Relaxed surfaces of In2Ti5N3 (R-3m)

Miller indices refer to the conventional cell with roughly a = 3.1 Å, c = 49.3 Å. A slab's termination, or an adsorbate's site, needn't be the most stable one. Unless it was free, the lattice is the bulk crystal's, which may come from another functional.

A (0001) slab with In2NTi2 beyond the crystal's formula (In4N4Ti7), relaxed in r2SCAN:
15
Lattice="3.0604 0 0 -1.5302 2.6504 0 0 0 38.1644" pbc="T T F"
In 0 0 7.306
Ti 0 1.767 9.746
N 1.53 0.883 10.878
Ti 0 0 11.99
In 0 1.767 14.385
Ti 0 0 16.783
N 1.53 0.883 17.842
Ti 0 1.767 19.082
N 0 0 20.322
Ti 1.53 0.883 21.382
In 0 1.767 23.78
Ti 1.53 0.883 26.174
N 0 0 27.286
Ti 0 1.767 28.419
In 1.53 0.883 30.858

A (0001) slab with In2N2Ti3 beyond the crystal's formula (In4N5Ti8), relaxed in r2SCAN:
17
Lattice="3.0604 0 0 -1.5302 2.6504 0 0 0 40.518" pbc="T T F"
In 0 0 7.286
Ti 1.53 0.883 9.727
N 0 1.767 10.802
Ti 0 0 12.038
N 1.53 0.883 13.278
Ti 0 1.767 14.345
In 0 0 16.742
Ti 0 1.767 19.14
N 1.53 0.883 20.259
Ti 0 0 21.378
In 0 1.767 23.776
Ti 0 0 26.173
N 1.53 0.883 27.24
Ti 0 1.767 28.48
N 0 0 29.716
Ti 1.53 0.883 30.791
In 0 1.767 33.232
